Relaxed structures from a DFT study of Mg on Ga's site in Ga2O3 (C2/m)

They can include metastable forms and reference structures, such as a clean host or a free molecule. Learned potentials proposed many of the starting structures, and made any amorphous part.

A periodic cell (Ga67MgO102, charge -1), relaxed in DD-r2SCAN (26.5% exact exchange):
170
Lattice="-3.3153 -4.5262 -11.2031 -1.3831 -12.0698 5.6015 -10.7797 6.0349 -5.6015" pbc="T T T"
Ga -13.399 1.507 -15.155
O -12.95 -4.528 -13.397
O -12.952 -1.511 -13.394
O -12.95 1.506 -13.392
Ga -10.096 -3.019 -12.852
Ga -10.095 0.001 -12.852
O -9.105 -4.525 -12.574
O -9.114 -1.511 -12.565
Ga -13.29 -6.038 -12.245
Ga -13.302 -3.019 -12.244
Ga -13.301 -0.002 -12.241
O -11.42 -6.036 -11.57
O -5.333 -4.523 -11.563
O -11.427 -3.017 -11.567
O -11.426 -0.006 -11.562
O -13.453 -7.545 -10.851
O -13.462 -4.525 -10.85
O -7.374 -6.031 -10.848
O -7.378 -3.02 -10.839
O -13.467 -1.51 -10.846
Ga -11.588 -10.565 -10.167
Ga -11.576 -7.545 -10.16
Ga -5.505 -6.033 -10.156
Ga -11.589 -4.525 -10.17
Ga -5.495 -3.011 -10.168
Ga -11.592 -1.508 -10.168
Ga -11.589 1.509 -10.166
O -9.699 -4.522 -9.863
O -9.683 -7.544 -9.844
O -3.604 -6.034 -9.844
O -9.697 -1.511 -9.84
O -9.701 1.501 -9.831
Ga -8.706 -0.003 -9.558
Ga -8.7 -9.061 -9.537
Ga -8.701 -6.026 -9.539
Ga -8.71 -3.022 -9.549
O -11.936 -12.075 -9.013
O -11.944 -9.061 -9.025
O -5.828 -7.542 -9.009
O -11.944 -6.027 -9.027
O -5.819 -4.515 -9.02
O -11.936 -3.015 -9.017
O -5.834 -1.506 -9.013
O -11.937 0 -9.015
O -11.931 3.019 -9.012
O -8.258 -12.083 -7.784
O -8.19 -9.127 -7.824
O -8.19 -5.962 -7.826
O -8.257 -3.006 -7.79
O -8.257 -0.001 -7.792
Ga -5.391 -13.579 -7.25
Ga -5.399 -10.562 -7.25
Ga -11.481 -9.046 -7.257
Ga -11.48 -6.042 -7.259
Ga -5.396 -4.525 -7.252
Ga -11.476 -3.02 -7.254
Ga -5.387 -1.508 -7.25
Ga -11.479 -0.001 -7.254
Ga -11.476 3.017 -7.251
Ga -5.414 -7.544 -7.23
O -4.404 -12.072 -6.97
O -10.501 -10.563 -6.969
O -4.409 -9.055 -6.974
O -10.54 -7.544 -6.989
O -4.408 -6.034 -6.973
O -10.499 -4.526 -6.973
O -4.402 -3.016 -6.967
O -10.495 -1.507 -6.969
O -10.494 1.506 -6.965
O -10.491 4.524 -6.963
Ga -8.598 -13.575 -6.629
Ga -8.59 -10.539 -6.646
Mg -8.587 -7.544 -6.64
Ga -8.588 -4.549 -6.649
Ga -2.512 -3.02 -6.636
Ga -8.596 -1.512 -6.639
Ga -8.596 1.506 -6.642
O -6.715 -13.587 -5.958
O -12.811 -9.063 -5.954
O -12.809 -6.025 -5.954
O -6.703 -4.499 -5.953
O -6.715 -1.498 -5.961
O -6.718 1.508 -5.96
O -6.704 -10.589 -5.949
O -6.66 -7.545 -5.895
O -8.76 -12.09 -5.239
O -8.747 -9.128 -5.213
O -8.746 -5.961 -5.215
O -2.684 -4.528 -5.242
O -8.757 -2.999 -5.246
O -2.675 -1.506 -5.241
O -8.761 0.002 -5.245
O -8.762 3.013 -5.243
Ga -6.882 -12.063 -4.565
Ga -6.897 -9.042 -4.572
Ga -12.956 -7.545 -4.567
Ga -6.897 -6.045 -4.572
Ga -6.883 -3.023 -4.568
Ga -6.884 -0.002 -4.567
Ga -6.89 3.016 -4.564
O -4.979 -15.085 -4.24
O -4.98 -12.077 -4.233
O -4.99 -9.059 -4.218
O -11.064 -7.547 -4.231
O -4.991 -6.027 -4.219
O -11.08 -4.525 -4.232
O -4.984 -3.007 -4.236
O -11.07 -1.514 -4.243
O -4.988 0.005 -4.234
O -11.071 1.506 -4.244
Ga -3.991 -13.58 -3.95
Ga -10.077 -9.064 -3.962
Ga -4.018 -7.542 -3.951
Ga -10.074 -6.031 -3.964
Ga -10.083 -3.023 -3.961
Ga -10.09 -0.003 -3.956
Ga -10.091 3.015 -3.952
Ga -4.004 -10.563 -3.948
Ga -4.01 -4.521 -3.947
Ga -3.999 -1.502 -3.948
O -7.207 -10.567 -3.402
O -7.245 -7.544 -3.392
O -7.209 -4.519 -3.405
O -7.223 -1.508 -3.415
O -7.23 1.506 -3.413
O -3.546 -13.58 -2.186
O -3.552 -10.561 -2.184
O -9.646 -9.058 -2.188
O -3.555 -7.541 -2.187
O -9.643 -6.036 -2.19
O -3.549 -4.52 -2.186
O -9.634 -3.019 -2.196
O -3.549 -1.505 -2.186
O -3.556 1.51 -2.183
Ga -6.773 -1.509 -1.652
Ga -6.768 -10.561 -1.645
Ga -6.775 -7.542 -1.643
Ga -6.768 -4.525 -1.647
O -5.784 -12.071 -1.354
O -5.787 -6.035 -1.357
O -11.87 -4.527 -1.364
O -5.785 -3.014 -1.362
O -5.789 -9.05 -1.348
Ga -3.891 -12.07 -1.032
Ga -3.895 -9.049 -1.035
Ga -9.978 -7.546 -1.046
Ga -3.894 -6.03 -1.034
Ga -9.972 -4.527 -1.043
Ga -3.893 -3.014 -1.029
Ga -3.894 0 -1.03
O -2.024 -9.048 -0.358
O -8.108 -7.549 -0.358
O -2.023 -6.036 -0.36
O -8.102 -4.527 -0.364
O -2.019 -3.016 -0.355
O -4.064 -10.555 0.365
O -4.063 -7.542 0.366
O -10.144 -6.04 0.354
O -4.06 -4.525 0.357
Ga -2.188 -10.564 1.039
Ga -2.186 -7.548 1.037
Ga -2.193 -4.526 1.047
O -6.384 -6.04 1.347
O -6.378 -9.05 1.369
Ga -5.39 -10.555 1.657
Ga -5.393 -7.538 1.659
O -2.532 -12.073 2.192
O -2.531 -9.054 2.191
O -2.508 -6.044 2.184
Ga -2.075 -12.07 3.952

A periodic cell (Ga67MgO102, charge -1), relaxed in r2SCAN:
170
Lattice="-3.3555 -4.5596 -11.2827 -1.3864 -12.1589 5.6413 -10.8701 6.0794 -5.6413" pbc="T T T"
Ga -13.522 1.519 -15.26
O -13.058 -4.562 -13.492
O -13.06 -1.522 -13.489
O -13.058 1.517 -13.486
Ga -10.19 -3.041 -12.946
Ga -10.19 0.002 -12.946
O -9.192 -4.558 -12.666
O -9.201 -1.522 -12.657
Ga -13.409 -6.083 -12.333
Ga -13.42 -3.042 -12.332
Ga -13.419 -0.002 -12.329
O -11.522 -6.081 -11.65
O -5.389 -4.556 -11.642
O -11.53 -3.039 -11.646
O -11.529 -0.005 -11.642
O -13.571 -7.601 -10.931
O -7.446 -6.075 -10.926
O -13.581 -4.559 -10.93
O -7.45 -3.042 -10.919
O -13.586 -1.521 -10.925
Ga -11.691 -10.642 -10.238
Ga -11.677 -7.601 -10.232
Ga -5.56 -6.078 -10.227
Ga -11.692 -4.559 -10.241
Ga -5.55 -3.034 -10.239
Ga -11.694 -1.519 -10.239
Ga -11.691 1.521 -10.237
O -9.769 -7.6 -9.912
O -3.644 -6.079 -9.912
O -9.787 -4.555 -9.931
O -9.785 -1.522 -9.908
O -9.789 1.513 -9.899
Ga -8.78 -9.129 -9.601
Ga -8.78 -6.07 -9.603
Ga -8.791 -3.044 -9.615
Ga -8.786 -0.003 -9.624
O -12.048 -12.164 -9.078
O -12.057 -9.128 -9.09
O -5.894 -7.598 -9.072
O -12.056 -6.072 -9.091
O -5.885 -4.548 -9.084
O -12.049 -3.037 -9.081
O -5.9 -1.517 -9.077
O -12.05 0 -9.079
O -12.043 3.042 -9.076
O -8.259 -9.19 -7.877
O -8.258 -6.011 -7.879
O -8.323 -12.172 -7.84
O -8.322 -3.028 -7.846
O -8.322 -0.001 -7.847
Ga -5.442 -13.68 -7.304
Ga -5.449 -10.641 -7.304
Ga -11.579 -9.111 -7.311
Ga -5.465 -7.599 -7.282
Ga -11.578 -6.089 -7.313
Ga -5.446 -4.559 -7.305
Ga -11.574 -3.043 -7.308
Ga -5.438 -1.519 -7.304
Ga -11.577 -0.001 -7.308
Ga -11.574 3.039 -7.304
O -4.447 -12.161 -7.021
O -10.591 -10.639 -7.02
O -4.452 -9.122 -7.025
O -10.628 -7.6 -7.04
O -4.451 -6.078 -7.025
O -10.589 -4.561 -7.024
O -4.445 -3.038 -7.019
O -10.585 -1.519 -7.02
O -10.584 1.517 -7.017
O -10.581 4.557 -7.015
Ga -8.674 -13.676 -6.678
Ga -8.666 -10.617 -6.695
Mg -8.663 -7.6 -6.685
Ga -8.663 -4.583 -6.699
Ga -2.54 -3.042 -6.684
Ga -8.671 -1.524 -6.687
Ga -8.671 1.518 -6.69
O -6.774 -13.686 -5.998
O -6.763 -10.665 -5.99
O -12.917 -9.129 -5.994
O -12.914 -6.07 -5.993
O -6.762 -4.535 -5.994
O -6.774 -1.51 -6.002
O -6.777 1.519 -6
O -6.722 -7.6 -5.938
O -8.835 -12.177 -5.279
O -8.822 -9.19 -5.254
O -8.821 -6.011 -5.257
O -2.712 -4.562 -5.281
O -8.832 -3.023 -5.286
O -2.703 -1.518 -5.28
O -8.836 0.002 -5.285
O -8.837 3.035 -5.282
Ga -6.941 -12.152 -4.596
Ga -6.956 -9.109 -4.603
Ga -13.061 -7.6 -4.598
Ga -6.956 -6.09 -4.604
Ga -6.942 -3.046 -4.6
Ga -6.943 -0.002 -4.598
Ga -6.949 3.038 -4.595
O -5.022 -15.196 -4.267
O -5.024 -12.165 -4.261
O -11.154 -7.602 -4.259
O -11.171 -4.559 -4.26
O -5.028 -3.03 -4.264
O -11.16 -1.525 -4.271
O -5.032 0.004 -4.262
O -11.162 1.517 -4.272
O -5.034 -9.126 -4.246
O -5.035 -6.072 -4.248
Ga -4.027 -13.68 -3.976
Ga -4.04 -10.641 -3.974
Ga -10.158 -9.131 -3.988
Ga -4.054 -7.598 -3.977
Ga -10.155 -6.075 -3.99
Ga -4.046 -4.555 -3.972
Ga -10.165 -3.045 -3.987
Ga -4.035 -1.514 -3.974
Ga -10.173 -0.003 -3.981
Ga -10.174 3.038 -3.978
O -7.277 -10.645 -3.427
O -7.314 -7.6 -3.418
O -7.278 -4.553 -3.431
O -7.293 -1.519 -3.44
O -7.299 1.517 -3.438
O -3.567 -13.68 -2.2
O -3.574 -10.639 -2.199
O -9.714 -9.125 -2.203
O -3.576 -7.597 -2.202
O -9.711 -6.08 -2.205
O -3.57 -4.553 -2.201
O -9.702 -3.042 -2.211
O -3.57 -1.517 -2.201
O -3.577 1.521 -2.198
Ga -6.822 -10.639 -1.659
Ga -6.829 -7.598 -1.658
Ga -6.822 -4.558 -1.662
Ga -6.827 -1.52 -1.666
O -5.83 -12.16 -1.366
O -5.836 -9.117 -1.36
O -5.833 -6.08 -1.37
O -11.964 -4.56 -1.375
O -5.832 -3.036 -1.374
Ga -10.056 -7.602 -1.054
Ga -10.051 -4.561 -1.051
Ga -3.922 -12.159 -1.04
Ga -3.927 -9.115 -1.043
Ga -3.926 -6.075 -1.042
Ga -3.925 -3.036 -1.036
Ga -3.926 0 -1.039
O -2.039 -9.116 -0.358
O -8.17 -7.605 -0.358
O -2.038 -6.081 -0.36
O -8.164 -4.56 -0.364
O -2.035 -3.038 -0.354
O -4.095 -10.633 0.366
O -4.094 -7.598 0.366
O -10.222 -6.085 0.354
O -4.091 -4.559 0.358
Ga -2.203 -10.642 1.048
Ga -2.201 -7.603 1.045
Ga -2.208 -4.559 1.056
O -6.426 -9.117 1.381
O -6.431 -6.085 1.358
Ga -5.429 -10.633 1.671
Ga -5.432 -7.594 1.672
O -2.557 -12.162 2.207
O -2.557 -9.121 2.206
O -2.534 -6.089 2.2
Ga -2.086 -12.16 3.978

A periodic cell (Ga67MgO102, charge +1, net moment 2 μB), relaxed in HSEsol:
170
Lattice="-3.3306 -4.5281 -11.1936 -1.3762 -12.0749 5.5968 -10.7897 6.0374 -5.5968" pbc="T T T"
Ga -13.437 1.502 -15.143
O -12.944 -4.535 -13.378
O -12.946 -1.506 -13.385
O -12.948 1.516 -13.388
Ga -10.094 -0.006 -12.852
Ga -10.107 -3.022 -12.847
O -9.119 -4.531 -12.563
O -9.118 -1.514 -12.554
Ga -13.301 -6.04 -12.232
Ga -13.287 -3.02 -12.235
Ga -13.293 0.003 -12.238
O -11.42 0.013 -11.557
O -11.429 -6.053 -11.537
O -5.355 -4.536 -11.548
O -11.431 -3.019 -11.549
O -13.475 -7.555 -10.834
O -7.394 -6.051 -10.841
O -13.458 -4.542 -10.833
O -7.392 -3.028 -10.836
O -13.462 -1.503 -10.844
Ga -11.619 -10.576 -10.17
Ga -11.615 -7.543 -10.169
Ga -11.595 -4.524 -10.154
Ga -5.519 -3.026 -10.151
Ga -11.601 -1.512 -10.155
Ga -11.606 1.504 -10.151
Ga -5.528 -6.047 -10.146
O -9.71 -4.525 -9.85
O -9.7 1.502 -9.862
O -3.625 -6.048 -9.843
O -9.712 -1.518 -9.831
Ga -8.762 -9.068 -9.722
O -9.725 -7.544 -9.739
Ga -8.705 -6.017 -9.528
Ga -8.722 -3.023 -9.54
Ga -8.737 -0.015 -9.526
O -11.946 -12.073 -9.011
O -11.937 -9.049 -9.004
O -5.885 -7.568 -8.985
O -11.935 -6.05 -8.991
O -5.861 -4.535 -9.01
O -11.953 -3.019 -9.003
O -5.863 -1.518 -9.001
O -11.941 0.003 -9.005
O -11.888 3.039 -9.015
O -8.309 -9.129 -7.874
O -8.277 -12.087 -7.76
O -8.261 -5.984 -7.795
O -8.264 -3.003 -7.78
O -8.26 0.006 -7.776
Ga -5.406 -13.581 -7.239
Ga -5.369 -10.57 -7.244
Ga -11.57 -9.095 -7.241
Ga -5.362 -7.545 -7.226
Ga -11.546 -5.983 -7.231
Ga -5.41 -4.532 -7.247
Ga -11.492 -3.002 -7.24
Ga -5.416 -1.51 -7.238
Ga -11.485 0.005 -7.241
Ga -11.476 3.023 -7.238
O -4.403 -12.082 -6.96
O -10.48 -10.54 -6.991
O -4.383 -9.065 -6.966
O -4.393 -6.024 -6.973
O -4.428 -3.018 -6.961
O -10.504 -1.501 -6.951
O -10.499 1.512 -6.959
O -10.488 4.534 -6.997
O -10.517 -4.518 -6.945
O -10.599 -7.551 -6.774
Ga -8.598 -13.617 -6.629
Ga -8.598 -4.526 -6.641
Ga -2.552 -3.025 -6.638
Ga -8.608 -1.507 -6.625
Ga -8.606 1.514 -6.635
Ga -8.61 -10.654 -6.525
Mg -8.555 -7.485 -6.545
O -6.72 -10.57 -5.978
O -6.737 1.525 -5.964
O -6.73 -13.585 -5.943
O -12.849 -9.061 -5.943
O -6.653 -7.572 -5.921
O -12.847 -6.033 -5.941
O -6.716 -4.514 -5.947
O -6.735 -1.501 -5.944
O -8.738 -9.134 -5.257
O -8.769 3.026 -5.255
O -8.769 -12.105 -5.211
O -8.736 -5.957 -5.206
O -2.684 -4.525 -5.241
O -8.775 -3 -5.238
O -2.713 -1.508 -5.239
O -8.769 0.008 -5.238
Ga -6.862 -9.049 -4.573
Ga -13.034 -7.541 -4.582
Ga -6.879 -6.037 -4.563
Ga -6.903 -3.02 -4.561
Ga -6.904 0 -4.555
Ga -6.892 3.017 -4.567
Ga -6.876 -12.09 -4.538
O -11.006 -7.543 -4.492
O -5 -15.098 -4.233
O -4.986 -12.079 -4.235
O -4.974 -9.068 -4.225
O -4.989 -6.041 -4.223
O -11.095 -4.512 -4.232
O -5.007 -3.02 -4.224
O -11.097 -1.495 -4.218
O -5.012 0.008 -4.238
O -11.075 1.51 -4.227
Ga -10.049 -9.096 -3.983
Ga -4.001 -7.551 -3.955
Ga -10.06 -5.983 -3.965
Ga -4.017 -4.527 -3.957
Ga -4.014 -13.593 -3.942
Ga -3.994 -10.574 -3.942
Ga -10.103 -3.002 -3.949
Ga -4.043 -1.504 -3.947
Ga -10.089 0.002 -3.942
Ga -10.086 3.018 -3.948
O -7.221 -10.566 -3.42
O -7.247 -7.551 -3.41
O -7.229 -4.524 -3.405
O -7.237 -1.512 -3.402
O -7.244 1.515 -3.414
O -3.55 -13.587 -2.18
O -3.538 -10.572 -2.178
O -9.668 -9.042 -2.217
O -3.539 -7.552 -2.189
O -9.666 -6.046 -2.201
O -3.531 -4.522 -2.201
O -9.631 -3.024 -2.187
O -3.544 -1.508 -2.196
O -3.54 1.494 -2.19
Ga -6.779 -10.558 -1.654
Ga -6.769 -7.543 -1.654
Ga -6.777 -4.527 -1.658
Ga -6.773 -1.514 -1.643
O -5.804 -12.074 -1.365
O -5.788 -9.053 -1.359
O -5.785 -6.031 -1.352
O -11.882 -4.524 -1.359
O -5.793 -3.024 -1.314
Ga -3.881 -6.042 -1.065
Ga -3.881 -3.012 -1.06
Ga -3.924 -12.072 -1.038
Ga -3.897 -9.056 -1.035
Ga -9.98 -7.548 -1.038
Ga -9.99 -4.526 -1.04
Ga -3.897 -0.008 -1.033
O -8.111 -7.544 -0.369
O -8.102 -4.534 -0.352
O -2.016 -3.018 -0.351
O -2.031 -9.05 -0.347
O -2.022 -6.032 -0.348
O -4.042 -4.524 0.319
O -4.068 -10.565 0.364
O -4.065 -7.536 0.362
O -10.15 -6.035 0.352
Ga -2.201 -10.55 1.048
Ga -2.2 -7.539 1.043
Ga -2.17 -4.526 1.037
O -6.377 -9.051 1.368
O -6.391 -6.056 1.356
Ga -5.399 -10.564 1.651
Ga -5.38 -7.554 1.665
O -2.485 -12.089 2.181
O -2.551 -9.046 2.197
O -2.568 -6.016 2.201
Ga -2.074 -12.071 3.957

A periodic cell (Ga67MgO102, net moment 1 μB), relaxed in HSEsol:
170
Lattice="-3.3306 -4.5281 -11.1936 -1.3762 -12.0749 5.5968 -10.7897 6.0374 -5.5968" pbc="T T T"
Ga -13.439 1.502 -15.142
O -12.958 -4.528 -13.383
O -12.958 -1.508 -13.382
O -12.959 1.51 -13.385
Ga -10.109 -3.02 -12.842
Ga -10.107 0.001 -12.847
O -9.119 -4.528 -12.561
O -9.125 -1.509 -12.551
Ga -13.304 -6.038 -12.238
Ga -13.304 -3.018 -12.233
Ga -13.306 0.003 -12.234
O -11.438 -6.041 -11.554
O -11.438 -3.016 -11.551
O -11.431 0.004 -11.553
O -5.355 -4.529 -11.549
O -13.479 -7.55 -10.847
O -7.392 -6.043 -10.842
O -13.474 -4.528 -10.845
O -7.394 -3.022 -10.833
O -13.476 -1.504 -10.842
Ga -11.631 -10.574 -10.165
Ga -11.619 -7.54 -10.156
Ga -11.604 -4.525 -10.158
Ga -5.515 -3.023 -10.154
Ga -11.607 -1.509 -10.155
Ga -11.606 1.511 -10.155
Ga -5.531 -6.044 -10.146
O -9.713 -4.521 -9.851
O -9.714 -7.527 -9.83
O -3.633 -6.048 -9.828
O -9.714 -1.513 -9.829
O -9.709 1.505 -9.842
Ga -8.777 -9.057 -9.714
Ga -8.707 -6.015 -9.522
Ga -8.726 -3.02 -9.538
Ga -8.741 -0.006 -9.522
O -11.952 -12.08 -9.008
O -11.966 -9.065 -9.025
O -5.888 -7.567 -8.988
O -11.966 -6.03 -9.017
O -5.851 -4.527 -9.011
O -11.957 -3.016 -9.007
O -5.854 -1.515 -8.999
O -11.948 0.001 -9.005
O -11.941 3.024 -9.007
O -8.307 -9.119 -7.875
O -8.279 -12.08 -7.756
O -8.208 -5.964 -7.806
O -8.261 -3 -7.781
O -8.261 0.003 -7.772
Ga -11.519 -9.049 -7.258
Ga -11.482 -6.05 -7.256
Ga -5.407 -13.584 -7.245
Ga -5.383 -10.569 -7.243
Ga -5.394 -7.54 -7.222
Ga -5.41 -4.526 -7.245
Ga -11.491 -3.023 -7.245
Ga -5.398 -1.509 -7.236
Ga -11.487 -0.001 -7.243
Ga -11.483 3.019 -7.246
O -4.412 -12.08 -6.966
O -10.489 -10.55 -6.99
O -4.404 -9.058 -6.967
O -10.527 -7.569 -7.012
O -4.409 -6.029 -6.968
O -10.51 -4.53 -6.963
O -4.414 -3.019 -6.96
O -10.508 -1.51 -6.954
O -10.503 1.508 -6.956
O -10.504 4.529 -6.959
Ga -8.605 -13.609 -6.627
Mg -8.614 -7.474 -6.56
Ga -8.601 -4.53 -6.641
Ga -2.525 -3.021 -6.634
Ga -8.608 -1.509 -6.624
Ga -8.604 1.513 -6.629
Ga -8.634 -10.64 -6.519
O -6.735 -10.566 -5.977
O -12.811 -6.036 -5.952
O -6.726 1.514 -5.954
O -6.731 -13.582 -5.946
O -12.822 -9.066 -5.948
O -6.683 -7.567 -5.918
O -6.717 -4.505 -5.943
O -6.726 -1.499 -5.948
O -8.773 -12.105 -5.207
O -8.764 -9.133 -5.238
O -8.758 -5.952 -5.198
O -2.687 -4.531 -5.244
O -8.772 -2.994 -5.24
O -2.68 -1.508 -5.245
O -8.768 0.006 -5.237
O -8.77 3.017 -5.242
Ga -6.891 -9.044 -4.572
Ga -12.966 -7.543 -4.564
Ga -6.902 -6.037 -4.566
Ga -6.893 -3.016 -4.563
Ga -6.891 -0.001 -4.558
Ga -6.892 3.016 -4.563
Ga -6.879 -12.086 -4.54
O -4.997 -15.095 -4.238
O -4.986 -12.078 -4.241
O -4.992 -9.065 -4.227
O -11.065 -7.541 -4.247
O -5.001 -6.037 -4.224
O -11.097 -4.514 -4.225
O -4.993 -3.01 -4.231
O -11.098 -1.498 -4.223
O -4.995 0.003 -4.236
O -11.082 1.508 -4.229
Ga -10.09 -9.061 -3.958
Ga -4.019 -7.549 -3.955
Ga -4.019 -4.526 -3.958
Ga -10.102 -3.01 -3.955
Ga -4.007 -1.504 -3.954
Ga -4.008 -13.59 -3.948
Ga -4.002 -10.568 -3.945
Ga -10.094 -6.017 -3.947
Ga -10.092 0 -3.948
Ga -10.093 3.018 -3.947
O -7.216 -10.57 -3.415
O -7.254 -7.547 -3.403
O -7.225 -4.517 -3.409
O -7.233 -1.507 -3.406
O -7.237 1.51 -3.41
O -3.544 -13.588 -2.188
O -3.549 -10.567 -2.183
O -9.644 -9.059 -2.19
O -3.552 -7.55 -2.191
O -9.642 -6.033 -2.182
O -3.541 -4.527 -2.199
O -9.635 -3.019 -2.193
O -3.542 -1.506 -2.193
O -3.547 1.502 -2.185
Ga -6.783 -4.525 -1.659
Ga -6.771 -10.564 -1.65
Ga -6.78 -7.543 -1.648
Ga -6.773 -1.511 -1.646
O -5.786 -12.075 -1.363
O -5.793 -9.051 -1.355
O -5.793 -6.032 -1.351
O -11.883 -4.526 -1.363
O -5.788 -3.022 -1.349
Ga -3.89 -6.042 -1.061
Ga -3.885 -3.012 -1.059
Ga -3.89 -12.078 -1.037
Ga -3.899 -9.058 -1.036
Ga -9.985 -7.548 -1.046
Ga -9.986 -4.525 -1.042
Ga -3.896 -0.006 -1.032
O -2.031 -9.048 -0.353
O -8.113 -7.549 -0.358
O -2.026 -6.035 -0.35
O -8.104 -4.528 -0.357
O -2.021 -3.022 -0.35
O -4.051 -4.527 0.323
O -4.062 -10.562 0.357
O -4.069 -7.536 0.363
O -10.159 -6.044 0.352
Ga -2.192 -10.562 1.038
Ga -2.201 -7.542 1.039
Ga -2.178 -4.525 1.035
O -6.373 -9.053 1.372
O -6.397 -6.054 1.355
Ga -5.388 -10.564 1.65
Ga -5.385 -7.548 1.67
O -2.533 -12.075 2.185
O -2.553 -9.048 2.191
O -2.572 -6.018 2.199
Ga -2.076 -12.075 3.947

A periodic cell (Ga67MgO102, charge -1), relaxed in HSEsol:
170
Lattice="-3.3306 -4.5281 -11.1936 -1.3762 -12.0749 5.5968 -10.7897 6.0374 -5.5968" pbc="T T T"
Ga -13.423 1.508 -15.141
O -12.964 -4.53 -13.385
O -12.966 -1.512 -13.382
O -12.964 1.507 -13.379
Ga -10.114 -3.02 -12.843
Ga -10.113 0.001 -12.842
O -9.123 -4.526 -12.563
O -9.132 -1.511 -12.554
Ga -13.309 -6.041 -12.235
Ga -13.321 -3.021 -12.234
Ga -13.319 -0.002 -12.231
O -11.438 -6.039 -11.558
O -5.35 -4.525 -11.551
O -11.446 -3.018 -11.554
O -11.445 -0.005 -11.55
O -13.47 -7.548 -10.845
O -7.39 -6.034 -10.841
O -13.48 -4.527 -10.844
O -7.394 -3.021 -10.833
O -13.484 -1.51 -10.839
Ga -11.605 -10.569 -10.158
Ga -11.592 -7.549 -10.152
Ga -11.606 -4.527 -10.161
Ga -5.509 -3.013 -10.16
Ga -11.609 -1.509 -10.159
Ga -11.606 1.51 -10.158
Ga -5.52 -6.036 -10.148
O -9.715 -4.524 -9.855
O -9.698 -7.547 -9.835
O -3.618 -6.037 -9.836
O -9.713 -1.512 -9.832
O -9.717 1.502 -9.822
Ga -8.715 -9.065 -9.527
Ga -8.716 -6.028 -9.529
Ga -8.726 -3.023 -9.541
Ga -8.722 -0.003 -9.549
O -11.956 -12.08 -9.007
O -11.965 -9.065 -9.019
O -5.847 -7.545 -9.002
O -11.965 -6.03 -9.02
O -5.838 -4.517 -9.014
O -11.956 -3.016 -9.01
O -5.853 -1.507 -9.006
O -11.958 -0.001 -9.008
O -11.951 3.021 -9.006
O -8.265 -12.088 -7.777
O -8.196 -9.13 -7.816
O -8.195 -5.966 -7.818
O -8.264 -3.007 -7.783
O -8.264 -0.001 -7.785
Ga -11.493 -9.049 -7.252
Ga -11.492 -6.046 -7.254
Ga -5.401 -13.585 -7.245
Ga -5.409 -10.567 -7.245
Ga -5.423 -7.547 -7.225
Ga -5.406 -4.528 -7.246
Ga -11.487 -3.021 -7.249
Ga -5.397 -1.508 -7.245
Ga -11.491 -0.001 -7.249
Ga -11.488 3.018 -7.246
O -4.414 -12.077 -6.964
O -10.512 -10.566 -6.963
O -4.419 -9.059 -6.968
O -10.549 -7.547 -6.984
O -4.417 -6.036 -6.968
O -10.51 -4.529 -6.967
O -4.412 -3.017 -6.962
O -10.506 -1.508 -6.963
O -10.505 1.507 -6.959
O -10.503 4.526 -6.957
Ga -8.609 -13.581 -6.624
Ga -8.601 -10.544 -6.64
Mg -8.597 -7.547 -6.634
Ga -8.598 -4.55 -6.644
Ga -2.521 -3.021 -6.63
Ga -8.606 -1.513 -6.633
Ga -8.606 1.507 -6.636
O -6.725 -13.592 -5.95
O -6.725 -1.499 -5.954
O -6.728 1.509 -5.952
O -6.714 -10.593 -5.942
O -12.822 -9.067 -5.947
O -6.67 -7.548 -5.889
O -12.82 -6.028 -5.946
O -6.713 -4.502 -5.946
O -8.769 -12.094 -5.237
O -8.755 -9.131 -5.211
O -8.754 -5.965 -5.213
O -2.692 -4.53 -5.24
O -8.766 -3.001 -5.244
O -2.682 -1.507 -5.239
O -8.769 0.002 -5.243
O -8.771 3.014 -5.241
Ga -6.89 -12.068 -4.561
Ga -6.905 -9.046 -4.567
Ga -12.965 -7.548 -4.563
Ga -6.905 -6.047 -4.568
Ga -6.891 -3.024 -4.564
Ga -6.892 -0.002 -4.563
Ga -6.898 3.017 -4.56
O -4.986 -15.091 -4.236
O -4.987 -12.082 -4.23
O -4.998 -9.063 -4.214
O -11.072 -7.55 -4.228
O -4.999 -6.03 -4.216
O -11.089 -4.527 -4.228
O -4.991 -3.009 -4.232
O -11.079 -1.515 -4.24
O -4.995 0.004 -4.231
O -11.08 1.507 -4.241
Ga -10.085 -9.068 -3.958
Ga -10.082 -6.033 -3.959
Ga -10.091 -3.024 -3.957
Ga -10.099 -0.003 -3.951
Ga -3.998 -13.586 -3.946
Ga -4.012 -10.568 -3.944
Ga -4.026 -7.546 -3.948
Ga -4.017 -4.523 -3.943
Ga -4.006 -1.503 -3.944
Ga -10.1 3.017 -3.948
O -7.219 -10.571 -3.4
O -7.257 -7.547 -3.391
O -7.22 -4.521 -3.404
O -7.235 -1.509 -3.413
O -7.242 1.506 -3.412
O -3.544 -13.585 -2.182
O -3.551 -10.565 -2.181
O -9.646 -9.062 -2.185
O -3.553 -7.544 -2.184
O -9.643 -6.038 -2.187
O -3.547 -4.522 -2.183
O -9.634 -3.021 -2.193
O -3.547 -1.506 -2.183
O -3.554 1.51 -2.18
Ga -6.776 -1.51 -1.651
Ga -6.77 -10.565 -1.644
Ga -6.778 -7.545 -1.643
Ga -6.77 -4.527 -1.646
O -5.787 -12.076 -1.352
O -5.789 -6.038 -1.356
O -11.875 -4.529 -1.362
O -5.788 -3.015 -1.361
O -5.792 -9.054 -1.347
Ga -3.893 -12.075 -1.031
Ga -3.897 -9.052 -1.034
Ga -9.981 -7.549 -1.045
Ga -3.896 -6.033 -1.033
Ga -9.976 -4.529 -1.042
Ga -3.895 -3.015 -1.028
Ga -3.896 0 -1.03
O -2.025 -9.053 -0.356
O -8.111 -7.552 -0.355
O -2.024 -6.039 -0.357
O -8.105 -4.528 -0.361
O -2.021 -3.017 -0.352
O -4.064 -10.56 0.363
O -4.063 -7.545 0.363
O -10.146 -6.042 0.351
O -4.06 -4.527 0.354
Ga -2.188 -10.568 1.038
Ga -2.186 -7.551 1.035
Ga -2.193 -4.527 1.046
O -6.384 -6.042 1.345
O -6.379 -9.054 1.368
Ga -5.39 -10.559 1.656
Ga -5.393 -7.541 1.658
O -2.535 -12.079 2.188
O -2.535 -9.058 2.188
O -2.512 -6.047 2.181
Ga -2.069 -12.076 3.947
